Relaxed point defects in MgB2C2 (Pnnm)

Each is one defect in a periodic cell, named by the atoms that it adds and removes. Nearby atoms may have rearranged, and its site needn't be the most stable one. Unless it was free, the lattice is the bulk crystal's, which may come from another functional.

C in place of one Mg atom (B40C41Mg19, charge -1, atomic moments summing to 0.6 μB), loosely relaxed in r2SCAN:
100
Lattice="-9.233 0 -2.7656 4.6165 7.2033 -5.5313 4.6165 -7.2033 -5.5313" pbc="T T T"
Mg 0.13 0.081 -11.248
C 1.362 -2.036 -11.078
B 2.875 -1.631 -11.083
Mg 4.681 0.026 -11.082
B 1.782 1.735 -11.094
C -1.309 2.084 -11.079
B -1.848 -1.558 -11.037
Mg -2.288 -3.607 -9.702
B 5.133 -1.955 -9.708
B 0.546 -1.924 -9.712
C -0.976 -1.543 -9.727
C 3.632 -1.546 -9.696
C 7.774 -0.765 -9.735
C 1.008 1.61 -9.706
C 5.624 1.609 -9.691
B -0.528 1.956 -9.713
B 4.098 1.971 -9.699
Mg -2.282 3.598 -9.706
B -2.873 -5.509 -8.311
C -1.308 -5.175 -8.313
C -3.29 -1.982 -8.323
C 1.321 -1.993 -8.324
C 5.915 -2.038 -8.314
B -1.759 -1.631 -8.324
B 2.849 -1.623 -8.316
Mg -4.6 0.015 -8.314
Mg 0.011 0.023 -8.348
Mg 4.619 0.042 -8.321
B -2.832 1.65 -8.31
B 1.784 1.653 -8.32
B 6.406 1.683 -8.313
C -1.296 1.99 -8.315
C 3.312 2.022 -8.313
C -3.242 5.056 -8.313
C 1.322 5.184 -8.318
B -1.758 5.548 -8.318
B -5.149 -5.189 -6.954
C -5.464 5.219 -7.022
C 1.008 -5.618 -6.928
C -3.614 -5.48 -6.93
B -0.523 -5.241 -6.933
B 4.085 -5.196 -6.895
Mg -2.297 -3.585 -6.939
Mg 2.31 -3.576 -6.922
B -4.067 -1.917 -6.932
B 0.547 -1.911 -6.929
B 5.142 -1.942 -6.923
C -0.981 -1.567 -6.94
C -5.597 -1.549 -6.931
C 3.626 -1.549 -6.936
C -3.612 1.584 -6.931
C 1.008 1.551 -6.932
C 5.623 1.58 -6.927
B -5.146 1.94 -6.927
B -0.516 1.903 -6.928
B 4.089 1.942 -6.929
Mg -2.139 3.569 -6.941
Mg 2.338 3.595 -6.927
B -3.93 5.065 -6.936
B 0.536 5.237 -6.94
B 5.162 5.228 -6.897
C 3.635 5.533 -6.928
C -0.981 5.635 -6.934
C -3.288 -1.986 -5.552
B -2.837 1.656 -5.551
C 1.278 5.112 -5.557
B 2.803 5.565 -5.595
B 1.802 -5.493 -5.544
C -1.293 -5.148 -5.547
C 3.294 -5.036 -5.545
C 1.326 -1.963 -5.546
B -6.379 -1.625 -5.544
B -1.759 -1.64 -5.545
B 2.853 -1.612 -5.544
Mg -4.613 0.021 -5.544
Mg 0.004 0.001 -5.491
B 1.781 1.623 -5.548
C -5.921 2.018 -5.548
C -1.301 2.004 -5.542
C 3.307 1.992 -5.547
Mg -2.299 -3.587 -4.166
Mg 2.321 -3.562 -4.166
B -4.065 -1.923 -4.165
C -5.596 -1.554 -4.167
C -0.979 -1.592 -4.158
C -3.611 1.595 -4.166
C 0.996 1.584 -4.152
B -5.145 1.954 -4.162
Mg 2.229 3.516 -4.191
Mg -2.304 3.59 -4.156
B 0.552 -1.908 -4.146
B -0.531 1.936 -4.146
C 1.329 -1.988 -2.766
B -1.749 -1.687 -2.773
Mg -4.62 0.02 -2.78
B -2.833 1.663 -2.778
B 1.767 1.686 -2.759
C -1.312 2.043 -2.77
Mg 0.008 0.023 -2.531
C 0.995 1.71 -1.393

C in place of one Mg atom (B40C41Mg19, charge -3, atomic moments summing to 0.5 μB), loosely relaxed in r2SCAN:
100
Lattice="-9.233 0 -2.7656 4.6165 7.2033 -5.5313 4.6165 -7.2033 -5.5313" pbc="T T T"
C 1.04 1.025 -12.522
Mg -0.08 -0.077 -11.154
B 1.736 1.685 -11.186
C 1.321 -2.075 -11.105
B -1.764 -1.718 -11.114
B 2.842 -1.691 -11.107
Mg 4.589 -0.02 -11.113
C -1.356 1.916 -11.104
Mg -2.375 -3.615 -9.682
B 0.546 -1.961 -9.723
B 5.152 -1.951 -9.723
C -0.98 -1.604 -9.728
C 3.618 -1.601 -9.721
C 5.581 1.528 -9.727
C 0.957 1.592 -9.747
B -0.574 1.897 -9.727
B 4.059 1.916 -9.741
Mg -2.317 3.541 -9.734
B 1.735 1.657 -8.364
C 3.272 1.994 -8.35
B -2.884 -5.486 -8.321
C -1.318 -5.192 -8.336
C 1.321 -2.012 -8.332
C 5.931 -2.01 -8.337
C -3.28 -1.909 -8.339
B 2.85 -1.672 -8.334
B -1.759 -1.597 -8.345
Mg 0.034 -0.004 -8.309
Mg 4.579 -0.008 -8.346
B -2.883 1.618 -8.34
B 6.369 1.577 -8.342
C -1.352 1.961 -8.339
C -3.289 5.105 -8.349
C 1.327 5.203 -8.339
B -1.773 5.502 -8.342
C 0.981 -5.671 -6.969
B -0.538 -5.301 -6.963
B -5.166 -5.224 -6.986
B 4.039 -5.245 -6.991
Mg 2.275 -3.632 -6.954
B -4.054 -1.897 -6.951
B 5.167 -1.907 -6.951
C -5.602 -1.599 -6.956
C 3.627 -1.59 -6.954
C 5.575 1.543 -6.959
C -3.66 1.571 -6.959
C 0.96 1.59 -6.96
B -5.192 1.926 -6.953
B 4.048 1.92 -6.965
Mg -2.314 3.561 -6.961
Mg 2.305 3.585 -6.976
B -4.073 5.187 -6.97
B 0.542 5.249 -6.957
B 5.164 5.165 -6.982
C 3.637 5.449 -6.952
C -5.604 5.482 -6.963
C -0.995 5.587 -6.957
C -3.727 -4.696 -6.937
Mg -2.063 -3.473 -6.943
B 0.554 -1.924 -6.938
C -0.966 -1.543 -6.943
B -0.572 1.902 -6.947
B 1.759 -5.626 -5.587
C 3.253 -5.255 -5.606
C -1.308 -5.213 -5.59
C 1.328 -2.041 -5.56
C -3.285 -1.911 -5.568
B -6.394 -1.722 -5.574
B 2.855 -1.684 -5.567
Mg -4.676 -0.004 -5.566
Mg 4.575 0.001 -5.57
B -2.879 1.634 -5.577
B 1.728 1.683 -5.568
C -5.974 1.986 -5.571
C -1.351 1.99 -5.57
C 3.273 1.993 -5.579
C 1.309 5.172 -5.572
B 2.865 5.443 -5.582
B -1.751 -1.633 -5.536
Mg 0.013 -0.014 -5.327
Mg 2.29 -3.669 -4.196
Mg -2.357 -3.617 -4.235
B 0.549 -2.002 -4.154
B -4.064 -1.913 -4.19
C -0.973 -1.698 -4.177
C -5.612 -1.609 -4.189
C -3.652 1.572 -4.199
C 0.957 1.681 -4.19
B -5.183 1.929 -4.191
B -0.569 1.959 -4.167
Mg -2.334 3.577 -4.188
Mg 2.273 3.567 -4.186
C 1.342 -2.168 -2.808
B -1.723 -1.696 -2.802
Mg -4.615 -0.017 -2.813
B -2.854 1.648 -2.819
B 1.698 1.667 -2.797
C -1.362 2.098 -2.816
C 0.952 1.709 -1.415
Mg -0.026 -0.059 -0.276

Mg in place of one C atom (B40C39Mg21, charge +2), loosely relaxed in r2SCAN:
100
Lattice="-9.233 0 -2.7656 4.6165 7.2033 -5.5313 4.6165 -7.2033 -5.5313" pbc="T T T"
C -0.947 -1.532 -12.471
C 1.327 -2.002 -11.056
B -1.712 -1.583 -11.11
Mg 0.049 0.019 -11.067
Mg 4.607 -0.036 -11.051
B 1.751 1.713 -11.069
C -1.347 1.996 -11.064
B 2.861 -1.664 -11.042
Mg -2.021 -3.53 -9.728
B 5.192 -1.951 -9.669
B 0.556 -1.927 -9.668
C -0.992 -1.554 -9.698
C 3.654 -1.625 -9.653
C 5.583 1.543 -9.679
C 0.979 1.612 -9.689
B 4.056 1.932 -9.683
B -0.555 1.965 -9.688
Mg -2.334 3.576 -9.665
B -1.885 -1.478 -8.381
B -2.857 -5.485 -8.301
C -1.316 -5.194 -8.301
C 1.324 -1.995 -8.282
C 6.021 -1.95 -8.308
B 2.899 -1.742 -8.275
Mg -4.48 -0.032 -8.291
Mg 4.585 0.023 -8.287
Mg -0.023 0.06 -8.307
B 6.365 1.622 -8.285
B -2.846 1.657 -8.299
B 1.76 1.666 -8.3
C -1.324 2.05 -8.3
C 3.292 2.018 -8.297
C -3.278 5.176 -8.305
C 1.339 5.182 -8.278
B -1.759 5.542 -8.289
B 4.012 -5.301 -6.952
C -1.086 -1.516 -6.956
C 0.972 -5.685 -6.917
C -3.652 -5.544 -6.928
B -5.212 -5.292 -6.891
B -0.551 -5.3 -6.917
Mg 2.052 -3.672 -6.941
Mg -2.088 -3.53 -6.895
B 0.491 -1.888 -6.939
C -5.577 -1.755 -6.949
B 5.325 -1.796 -6.946
C 3.726 -1.737 -6.86
C -3.628 1.558 -6.915
C 0.982 1.595 -6.916
C 5.596 1.595 -6.913
B -5.161 1.93 -6.923
B 4.068 1.942 -6.907
B -0.544 1.979 -6.916
Mg -2.307 3.604 -6.915
Mg 2.329 3.606 -6.91
B 0.555 5.246 -6.893
B -4.052 5.269 -6.921
B 5.17 5.266 -6.92
C -0.977 5.61 -6.901
C 3.647 5.643 -6.924
B -4.131 -2.079 -6.669
Mg 4.663 -3.55 -5.604
C 1.289 -1.965 -5.556
B 1.728 -5.597 -5.53
C -1.325 -5.169 -5.537
C 3.247 -5.185 -5.539
C -3.255 -1.973 -5.478
B -6.368 -1.722 -5.514
B 2.852 -1.733 -5.545
B -1.765 -1.574 -5.515
Mg -4.606 0.004 -5.523
Mg -0.003 0.054 -5.534
B -2.848 1.636 -5.54
B 1.765 1.668 -5.531
C -5.934 2.017 -5.534
C -1.327 2.045 -5.532
C 3.293 2.025 -5.53
C 1.349 5.191 -5.521
B 2.876 5.578 -5.542
B 0.538 -1.896 -4.161
C -3.633 1.535 -4.156
B -5.152 1.903 -4.151
B -0.553 1.957 -4.151
Mg -2.32 3.579 -4.164
Mg 2.342 3.616 -4.171
Mg 2.081 -3.667 -4.124
Mg -2.265 -3.587 -4.129
B -4.069 -1.957 -4.097
C -5.589 -1.606 -4.15
C -0.978 -1.541 -4.149
C 0.98 1.608 -4.143
C 1.333 -2.009 -2.779
B -1.754 -1.629 -2.765
Mg -9.178 -0.013 -2.773
Mg -4.623 -0.032 -2.756
Mg 0.018 0.01 -2.78
B -2.868 1.592 -2.782
B 1.754 1.71 -2.768
C -1.357 1.986 -2.777
C 0.958 1.677 -1.38

Mg in place of one C atom (B40C39Mg21, charge +4), loosely relaxed in r2SCAN:
100
Lattice="-9.233 0 -2.7656 4.6165 7.2033 -5.5313 4.6165 -7.2033 -5.5313" pbc="T T T"
C -0.94 -1.559 -12.439
B -1.688 -1.674 -11.078
B 2.912 -1.678 -11.05
Mg 4.678 -0.05 -11.078
Mg 0.046 0.054 -11.09
B 1.791 1.66 -11.052
C -1.303 2.065 -11.055
C 1.366 -1.973 -11.04
Mg -2.179 -3.662 -9.69
B 5.223 -2.062 -9.721
B 0.621 -1.857 -9.665
C 3.718 -1.689 -9.677
C -0.955 -1.603 -9.67
C 5.644 1.519 -9.668
C 0.985 1.628 -9.679
B 4.099 1.834 -9.662
B -0.532 2.019 -9.683
Mg -2.325 3.601 -9.653
Mg 2.402 3.549 -9.649
Mg -4.597 -7.166 -8.291
B -2.824 -5.535 -8.288
C -1.283 -5.194 -8.286
C 6.034 -2.108 -8.318
C 1.395 -1.863 -8.269
B -1.636 -1.718 -8.307
B 2.966 -1.734 -8.333
Mg 4.887 -0.078 -8.346
Mg -0.173 0.111 -8.329
B 6.427 1.633 -8.28
B -2.823 1.653 -8.284
B 1.735 1.679 -8.317
C 3.305 1.836 -8.268
C -1.313 2.081 -8.288
C 1.378 5.117 -8.278
C -3.253 5.193 -8.285
B -1.721 5.54 -8.276
Mg -4.084 -0.29 -8.23
B 5.174 -2.095 -7.111
C 1.021 -5.664 -6.9
C -3.604 -5.589 -6.903
B -0.506 -5.297 -6.899
B -5.135 -5.207 -6.907
B 4.092 -5.2 -6.898
Mg -2.217 -3.667 -6.894
Mg 2.242 -3.675 -6.903
B 0.593 -1.851 -6.912
C -5.532 -1.724 -6.9
C 3.748 -1.716 -6.876
C -0.985 -1.614 -6.912
Mg 2.403 0.004 -6.852
C -3.599 1.488 -6.909
C 5.651 1.493 -6.897
C 0.96 1.598 -6.902
B -5.14 1.819 -6.926
B 4.113 1.807 -6.89
B -0.558 2.011 -6.903
Mg -2.311 3.62 -6.905
Mg 2.415 3.592 -6.906
B 0.59 5.19 -6.903
B -4.025 5.293 -6.903
B 5.201 5.286 -6.902
C -0.932 5.589 -6.899
C 3.673 5.635 -6.91
B -4.175 -2.124 -6.571
B 1.803 -5.584 -5.519
C -1.283 -5.22 -5.506
C 3.313 -5.143 -5.516
C -3.216 -2.132 -5.471
C 1.394 -1.873 -5.535
B 2.952 -1.78 -5.488
B -6.345 -1.698 -5.483
B -1.72 -1.694 -5.502
Mg -4.635 0.013 -5.49
Mg -0.202 0.113 -5.468
B -2.837 1.624 -5.526
B 1.725 1.702 -5.483
C 3.295 1.872 -5.533
C -5.906 1.969 -5.536
C -1.324 2.068 -5.52
C 1.391 5.111 -5.534
B 2.898 5.544 -5.531
Mg -2.352 3.568 -4.159
Mg 2.447 3.566 -4.154
Mg 2.24 -3.667 -4.113
B -4.046 -2.026 -4.083
B 0.597 -1.851 -4.141
C -5.551 -1.619 -4.131
C -0.949 -1.555 -4.144
C -3.598 1.534 -4.139
C 0.975 1.646 -4.124
B -5.123 1.905 -4.138
B -0.543 2.027 -4.122
C 1.362 -1.992 -2.769
B -1.726 -1.66 -2.753
B -2.825 1.631 -2.756
B 1.776 1.667 -2.756
Mg -4.558 -0.036 -2.745
Mg -0.005 0.053 -2.73
C -1.315 2.076 -2.749
C 1.005 1.626 -1.373

Mg in place of one C atom (B40C39Mg21, charge +3, atomic moments summing to 0.4 μB), loosely relaxed in r2SCAN:
100
Lattice="-9.233 0 -2.7656 4.6165 7.2033 -5.5313 4.6165 -7.2033 -5.5313" pbc="T T T"
C -0.925 -1.579 -12.45
B -1.681 -1.676 -11.083
Mg 4.684 -0.052 -11.071
Mg 0.03 0.041 -11.084
B 1.784 1.654 -11.056
C -1.301 2.072 -11.055
C 1.367 -1.975 -11.037
B 2.913 -1.674 -11.046
Mg -2.171 -3.656 -9.677
B 5.229 -2.051 -9.703
B 0.599 -1.875 -9.66
C 3.719 -1.681 -9.671
C -0.967 -1.613 -9.678
C 5.643 1.529 -9.668
C 0.982 1.626 -9.681
B 4.096 1.831 -9.662
B -0.531 2.02 -9.684
Mg -2.313 3.61 -9.658
Mg 2.405 3.551 -9.656
Mg -4.595 -7.181 -8.291
B -2.825 -5.558 -8.289
C -1.284 -5.219 -8.286
C 6.044 -2.088 -8.308
C 1.391 -1.875 -8.266
B -1.763 -1.663 -8.327
B 2.969 -1.741 -8.32
Mg 4.907 -0.085 -8.33
Mg -0.226 0.09 -8.333
B -2.826 1.681 -8.283
B 1.73 1.669 -8.318
B 6.424 1.653 -8.282
C 3.3 1.837 -8.271
C -1.312 2.093 -8.287
C 1.38 5.116 -8.278
C -3.243 5.194 -8.29
B -1.717 5.547 -8.275
Mg -4.079 -0.248 -8.231
B 5.23 -2.06 -7.04
C 1.019 -5.662 -6.899
C -3.607 -5.606 -6.906
B -0.51 -5.305 -6.897
B -5.135 -5.214 -6.907
B 4.094 -5.214 -6.899
Mg -2.205 -3.657 -6.916
Mg 2.258 -3.661 -6.899
B 0.561 -1.861 -6.917
C -5.528 -1.726 -6.907
C 3.758 -1.726 -6.868
C -1.017 -1.615 -6.923
Mg 2.376 -0.013 -6.858
C -3.599 1.52 -6.906
C 5.65 1.534 -6.898
C 0.958 1.596 -6.902
B -5.144 1.82 -6.923
B 4.108 1.81 -6.895
B -0.557 2.01 -6.902
Mg -2.305 3.629 -6.9
Mg 2.41 3.585 -6.906
B 0.596 5.193 -6.899
B -4.016 5.283 -6.906
B 5.21 5.278 -6.907
C -0.926 5.593 -6.897
C 3.681 5.615 -6.912
B -4.15 -2.119 -6.611
B 1.804 -5.578 -5.52
C -1.29 -5.23 -5.507
C 3.317 -5.15 -5.518
C -3.217 -2.112 -5.476
C 1.382 -1.861 -5.542
B 2.951 -1.768 -5.493
B -6.333 -1.692 -5.489
B -1.718 -1.696 -5.507
Mg -4.603 0 -5.489
Mg -0.216 0.099 -5.473
B -2.837 1.641 -5.523
B 1.724 1.695 -5.482
C 3.291 1.865 -5.534
C -5.909 1.959 -5.534
C -1.323 2.075 -5.519
C 1.395 5.11 -5.527
B 2.909 5.53 -5.531
Mg -2.346 3.578 -4.152
Mg 2.441 3.568 -4.15
Mg 2.259 -3.653 -4.123
B -4.04 -2.02 -4.089
B 0.601 -1.858 -4.146
C -5.544 -1.613 -4.13
C -0.942 -1.576 -4.139
C -3.598 1.54 -4.136
C 0.974 1.641 -4.122
B -5.126 1.896 -4.138
B -0.541 2.021 -4.121
C 1.374 -1.987 -2.772
B -1.719 -1.676 -2.756
B -2.824 1.635 -2.753
B 1.775 1.657 -2.752
Mg -4.553 -0.036 -2.742
Mg 0.002 0.039 -2.731
C -1.314 2.068 -2.749
C 1.004 1.593 -1.37

Mg in place of one C atom (B40C39Mg21, charge +1, atomic moments summing to 0.5 μB), loosely relaxed in r2SCAN:
100
Lattice="-9.233 0 -2.7656 4.6165 7.2033 -5.5313 4.6165 -7.2033 -5.5313" pbc="T T T"
C -0.927 -1.549 -12.496
C 1.343 -2.013 -11.057
B -1.683 -1.579 -11.141
Mg 0.053 0.013 -11.075
B 1.75 1.699 -11.072
C -1.345 2.021 -11.062
B 2.875 -1.667 -11.032
Mg 4.606 -0.025 -11.04
Mg -1.977 -3.517 -9.746
B 0.569 -1.92 -9.673
B 5.211 -1.927 -9.657
C -0.969 -1.537 -9.73
C 0.973 1.606 -9.69
C 5.584 1.563 -9.676
B 4.051 1.926 -9.677
B -0.556 1.969 -9.686
Mg -2.317 3.602 -9.664
C 3.665 -1.618 -9.643
B -1.971 -1.519 -8.47
B -2.856 -5.496 -8.304
C -1.318 -5.214 -8.301
C 1.341 -1.997 -8.282
C 6.05 -1.901 -8.319
Mg -4.492 -0.044 -8.281
Mg -0.076 0.037 -8.317
Mg 4.635 -0.01 -8.262
B 6.364 1.648 -8.285
B -2.856 1.67 -8.3
B 1.748 1.654 -8.301
C 3.281 2.006 -8.296
C -1.331 2.052 -8.299
C -3.272 5.181 -8.303
C 1.336 5.184 -8.263
B -1.754 5.544 -8.279
B 2.93 -1.733 -8.247
B 4.008 -5.306 -6.955
B 0.471 -1.896 -6.955
C -1.117 -1.542 -6.983
C 0.97 -5.661 -6.911
C -3.652 -5.571 -6.93
B -5.205 -5.279 -6.893
B -0.559 -5.298 -6.914
Mg 2.059 -3.656 -6.938
Mg -2.153 -3.527 -6.917
B 5.483 -1.772 -6.868
C -5.6 -1.676 -6.903
C -3.634 1.556 -6.917
C 0.973 1.589 -6.918
C 5.593 1.611 -6.913
B -5.168 1.919 -6.923
B 4.062 1.938 -6.91
B -0.55 1.972 -6.916
Mg -2.308 3.604 -6.91
Mg 2.321 3.601 -6.911
B -4.037 5.268 -6.926
B 0.559 5.251 -6.882
B 5.169 5.264 -6.919
C -0.971 5.616 -6.89
C 3.648 5.639 -6.934
C 3.764 -1.73 -6.833
B -4.186 -2.19 -6.638
Mg 4.709 -3.525 -5.674
C 1.29 -1.963 -5.563
B 2.885 5.57 -5.554
B 1.733 -5.573 -5.526
C -1.332 -5.182 -5.534
C 3.257 -5.17 -5.537
B -6.387 -1.668 -5.502
B 2.863 -1.715 -5.531
B -1.794 -1.606 -5.53
Mg -4.589 -0.033 -5.529
Mg -0.026 0.036 -5.548
B -2.857 1.636 -5.538
B 1.755 1.661 -5.531
C -5.941 2.008 -5.537
C -1.336 2.033 -5.533
C 3.283 2.012 -5.531
C 1.357 5.192 -5.518
C -3.287 -2.001 -5.45
B 0.535 -1.896 -4.167
C -0.986 -1.548 -4.161
C -3.637 1.533 -4.156
B -5.159 1.884 -4.155
B -0.558 1.947 -4.153
Mg -2.309 3.589 -4.156
Mg 2.339 3.625 -4.171
Mg -2.282 -3.594 -4.134
Mg 2.119 -3.636 -4.117
B -4.073 -1.943 -4.077
C -5.597 -1.589 -4.127
C 0.974 1.608 -4.144
C 1.32 -2.003 -2.773
B -1.757 -1.637 -2.772
Mg -9.179 -0.016 -2.777
Mg 0.014 0.004 -2.783
B -2.872 1.6 -2.78
B 1.746 1.71 -2.766
C -1.361 1.973 -2.783
Mg -4.628 -0.025 -2.746
C 0.95 1.673 -1.38

Mg in place of one C atom (B40C39Mg21, charge -1, atomic moments summing to 0.5 μB), loosely relaxed in r2SCAN:
100
Lattice="-9.233 0 -2.7656 4.6165 7.2033 -5.5313 4.6165 -7.2033 -5.5313" pbc="T T T"
C -0.912 -1.579 -12.513
B -1.668 -1.588 -11.166
C 1.349 -2.022 -11.064
Mg 0.055 0.006 -11.081
B 1.744 1.675 -11.066
C -1.349 2.028 -11.054
B 2.879 -1.669 -11.033
Mg 4.603 -0.007 -11.037
C -0.958 -1.536 -9.754
Mg -1.954 -3.527 -9.742
B 0.578 -1.921 -9.68
B 5.223 -1.907 -9.667
C 0.964 1.601 -9.681
C 5.579 1.586 -9.667
B 4.044 1.934 -9.673
B -0.562 1.963 -9.679
Mg -2.298 3.627 -9.669
C 3.671 -1.616 -9.647
B -2.011 -1.552 -8.523
B -2.854 -5.494 -8.294
C -1.316 -5.249 -8.294
C 1.346 -1.99 -8.283
C 6.06 -1.856 -8.343
Mg -4.477 -0.078 -8.266
Mg -0.117 0.012 -8.315
Mg 4.657 -0.017 -8.251
B 1.738 1.649 -8.295
B -2.866 1.685 -8.295
B 6.357 1.673 -8.278
C -1.336 2.045 -8.295
C 3.271 2.004 -8.29
C -3.263 5.19 -8.311
C 1.334 5.203 -8.26
B -1.745 5.55 -8.28
B 2.937 -1.734 -8.246
B 0.456 -1.906 -6.958
C -1.138 -1.578 -6.996
C -3.653 -5.616 -6.917
C 0.972 -5.634 -6.904
B -5.197 -5.28 -6.885
B -0.559 -5.286 -6.909
B 4.016 -5.312 -6.943
Mg 2.088 -3.639 -6.923
Mg -2.237 -3.532 -6.925
B 5.53 -1.758 -6.879
C -5.602 -1.611 -6.884
C -3.64 1.582 -6.915
C 0.965 1.588 -6.913
C 5.585 1.633 -6.905
B -5.174 1.91 -6.915
B 4.052 1.934 -6.902
B -0.556 1.96 -6.913
Mg -2.308 3.603 -6.911
Mg 2.323 3.605 -6.916
B -4.022 5.267 -6.942
B 0.565 5.267 -6.884
B 5.177 5.268 -6.93
C -0.967 5.617 -6.886
C 3.655 5.62 -6.939
C 3.776 -1.75 -6.834
B -4.213 -2.284 -6.646
Mg 4.744 -3.524 -5.705
C 1.286 -1.94 -5.566
Mg -0.042 0.015 -5.552
B 2.895 5.558 -5.564
B 1.738 -5.559 -5.515
C -1.341 -5.191 -5.53
C 3.259 -5.189 -5.522
B 2.872 -1.728 -5.525
B -6.384 -1.622 -5.51
B -1.82 -1.627 -5.54
Mg -4.584 -0.052 -5.534
B -2.859 1.64 -5.534
B 1.748 1.657 -5.525
C -5.942 1.985 -5.531
C -1.337 2.021 -5.53
C 3.275 2.002 -5.525
C 1.362 5.203 -5.526
C -3.318 -1.993 -5.44
B 0.532 -1.891 -4.173
C -0.997 -1.567 -4.166
C -3.634 1.561 -4.154
Mg 2.334 3.625 -4.168
Mg -2.298 -3.588 -4.142
Mg 2.173 -3.602 -4.123
B -4.073 -1.918 -4.072
C -5.601 -1.582 -4.116
C 0.97 1.618 -4.139
B -5.159 1.87 -4.149
B -0.56 1.938 -4.147
Mg -2.309 3.585 -4.145
C 1.324 -1.989 -2.779
B -1.755 -1.642 -2.777
Mg -9.177 -0.006 -2.785
Mg 0.005 0.007 -2.777
B -2.868 1.613 -2.775
B 1.746 1.715 -2.757
C -1.355 1.949 -2.775
Mg -4.624 -0.008 -2.746
C 0.959 1.699 -1.373

Mg in place of one B atom (B39C40Mg21, charge -1), loosely relaxed in r2SCAN:
100
Lattice="-9.233 0 -2.7656 4.6165 7.2033 -5.5313 4.6165 -7.2033 -5.5313" pbc="T T T"
C -1.001 -1.623 -12.444
C 1.323 -1.993 -11.068
B 2.85 -1.623 -11.063
Mg 4.605 0.046 -11.077
B -1.775 -1.705 -11.048
Mg -0.093 0.004 -11.037
B 1.731 1.589 -11.006
C -1.338 2.129 -11.032
Mg 2.296 -3.565 -9.687
B 5.15 -1.952 -9.678
B 0.533 -1.923 -9.68
C -0.998 -1.571 -9.679
C 3.628 -1.556 -9.684
C 5.618 1.597 -9.681
B 4.075 1.942 -9.687
B -0.553 2.005 -9.658
Mg -2.34 3.636 -9.679
Mg -2.498 -3.797 -9.616
C 0.972 1.616 -9.632
Mg -2.424 -6.41 -8.296
C -1.103 -4.8 -8.302
C -3.31 -2.016 -8.3
C 1.321 -1.982 -8.301
C 5.926 -2.05 -8.292
B -1.769 -1.688 -8.299
B 2.846 -1.619 -8.298
Mg -4.596 0.002 -8.299
Mg -0.031 0.017 -8.297
Mg 4.647 0.007 -8.301
B -2.858 1.685 -8.294
B 1.758 1.664 -8.285
B 6.383 1.703 -8.29
C 3.295 2.009 -8.297
C -1.334 2.07 -8.287
C 1.32 5.14 -8.303
C -3.281 5.28 -8.299
B -1.735 5.574 -8.3
B 4.109 -5.238 -6.961
Mg -2.489 -3.79 -6.979
C 1.053 -5.638 -6.912
B -5.138 -5.244 -6.865
B -0.47 -5.164 -6.942
Mg 2.336 -3.575 -6.92
B -4.077 -1.934 -6.919
B 0.535 -1.927 -6.92
B 5.15 -1.939 -6.913
C -5.605 -1.555 -6.914
C -0.994 -1.562 -6.92
C 3.624 -1.556 -6.915
C -3.633 1.6 -6.92
C 0.979 1.598 -6.923
C 5.604 1.595 -6.911
B -5.172 1.94 -6.912
B 4.072 1.938 -6.916
B -0.545 1.982 -6.92
Mg -2.335 3.623 -6.911
Mg 2.312 3.577 -6.916
B 0.544 5.238 -6.906
B -4.073 5.305 -6.918
B 5.162 5.315 -6.914
C 3.616 5.587 -6.915
C -0.975 5.658 -6.92
C -3.707 -5.798 -6.78
B -1.767 -1.692 -5.554
B 1.758 1.651 -5.559
Mg 4.37 -7.101 -5.53
B 1.807 -5.539 -5.526
C -1.323 -5.208 -5.539
C 3.325 -5.147 -5.53
C -3.3 -2.052 -5.544
C 1.319 -1.999 -5.535
B -6.385 -1.62 -5.538
B 2.845 -1.625 -5.532
Mg -4.631 0.043 -5.518
Mg -0.033 0.015 -5.548
B -2.833 1.659 -5.547
C -5.947 2 -5.528
C 3.29 2.006 -5.537
C -1.319 2.063 -5.549
C 1.311 5.152 -5.53
B 2.842 5.493 -5.527
Mg -2.304 -3.636 -4.182
Mg 2.34 -3.579 -4.152
B -4.07 -1.965 -4.168
B 0.547 -1.934 -4.152
C -0.994 -1.61 -4.158
C -5.591 -1.541 -4.151
C -3.573 1.551 -4.163
C 0.984 1.582 -4.206
B -0.53 2 -4.179
B -5.092 2.04 -4.131
Mg 2.299 3.571 -4.123
C 1.322 -1.98 -2.764
B -1.761 -1.704 -2.772
Mg -4.25 -0.049 -2.771
Mg -0.066 0.002 -2.798
B 1.733 1.584 -2.824
B -2.796 1.717 -2.777
C -1.304 2.147 -2.804
C 0.919 1.409 -1.513
